Crystal record: Li4Cd2CS2 (P4/mmm)

Li4Cd2CS2 was modelled from Na4Mg2CS2 (P4/mmm; itself a randomly generated crystal) by replacing Mg by Cd, then replacing Na by Li.

Structure relaxed by PBE in a DFT program. Relaxed separately: the machine-learned potential PET-MAD-S 1.6 and r2SCAN.

Computing times, on virtual CPUs of a shared Intel Xeon (Granite Rapids) server
Method | k-points | One run
PBE | 7×7×4 | 27 s on 1 CPU
r2SCAN | 7×7×4 | 23 s on 1 CPU
PET-MAD-S 1.6 | n/a | under 1 s on 1 CPU
One run is the wall time to compute the 9-atom cell from scratch, at fixed geometry with those k-points, plus any analysis of its bands, orbitals and charges, which differs between methods.

A machine-learned potential finds that this structure, once disturbed, distorts and gains at least 145 meV per atom. The density of states is a broadened average over interpolated bands, and can be 20% or more from the value at the Fermi level itself. The formation energy's elemental references include diamond-cubic C and the S8 molecule.

{"space_group": "P4/mmm (No. 123)", "abc_angstrom": [4.51, 4.51, 7.015], "angles": [90, 90, 90], "sites": [["C", "1c", 0.5, 0.5, 0], ["Li", "2h", 0.5, 0.5, 0.3209], ["Li", "2g", 0, 0, 0.335], ["Cd", "2f", 0, 0.5, 0], ["S", "2e", 0, 0.5, 0.5]]}

Property | PBE | PET-MAD-S 1.6 | r2SCAN
Formation energy (eV/atom) | −0.278 | −0.361 | −0.354
Volume per atom (Å³) | 15.85 | 15.59 | 15.56
Density of states at E_F (states/eV per atom) | 0.29 | n/a | 0.28

It has no band gap in PBE, and the states at the Fermi level are mainly S p.

At 0 K, PET-MAD-S 1.6 finds it unstable against strain.